Relaxed structures: Im-3m Mo(110) on Fm-3m Pd(110)

3 cells of Mo(110) on 2 of Pd(110), with [1-1-1] along [1-10]; the film is strained by +1.1% and +1.1% in the plane and −0.7% along its normal. The learned potential PET-MAD placed the film on the substrate, for up to three pairs of terminations. DFT then relaxed up to 6 Å on each side of the interface, with the rest of the substrate held and the rest of the film rigid, and the same atoms of each slab alone.

The interface (Mo18Pd18), relaxed in r2SCAN+rVV10:
36
Lattice="2.7557 0 0 0 7.7944 0 0 0 38.4" pbc="T T F"
Pd 0.008 0 7.278
Pd 0.008 3.897 7.278
Pd 1.385 1.949 8.547
Pd 1.385 5.847 8.547
Pd 0.006 0.002 9.959
Pd 0.006 3.899 9.959
Pd 1.379 1.95 11.332
Pd 1.379 5.847 11.332
Pd 0 0 12.68
Pd 0 3.897 12.68
Pd 1.382 5.841 13.953
Pd 1.368 1.96 14.053
Pd 2.737 0.26 15.627
Pd 2.751 3.408 15.832
Pd 1.37 5.761 16.415
Pd 1.352 1.956 18.006
Pd 0.16 7.269 18.197
Pd 2.569 4.448 18.335
Mo 2.692 0.959 20.274
Mo 1.679 6.113 20.279
Mo 0.958 3.435 20.352
Mo 0.84 7.389 22.44
Mo 1.78 2.187 22.494
Mo 2.676 4.801 22.463
Mo 2.68 0.885 24.669
Mo 0.845 3.492 24.674
Mo 1.761 6.088 24.66
Mo 1.76 2.189 26.864
Mo 2.679 4.787 26.864
Mo 0.841 7.385 26.864
Mo 2.683 0.889 29.075
Mo 0.845 3.487 29.075
Mo 1.764 6.085 29.075
Mo 1.763 2.189 31.166
Mo 2.682 4.787 31.166
Mo 0.844 7.385 31.166

The strained slab of Im-3m Mo(110) alone (Mo18), relaxed in r2SCAN+rVV10:
18
Lattice="2.7557 0 0 0 7.7944 0 0 0 24" pbc="T T F"
Mo 2.66 0.906 6.602
Mo 0.825 3.497 6.601
Mo 1.743 6.095 6.603
Mo 1.745 2.198 8.683
Mo 2.66 4.796 8.683
Mo 0.826 7.394 8.682
Mo 2.661 0.901 10.894
Mo 0.824 3.5 10.895
Mo 1.743 6.098 10.893
Mo 1.743 2.2 13.096
Mo 2.661 4.798 13.096
Mo 0.824 7.396 13.096
Mo 2.665 0.9 15.307
Mo 0.828 3.498 15.307
Mo 1.747 6.096 15.307
Mo 1.746 2.2 17.398
Mo 2.664 4.798 17.398
Mo 0.827 7.396 17.398
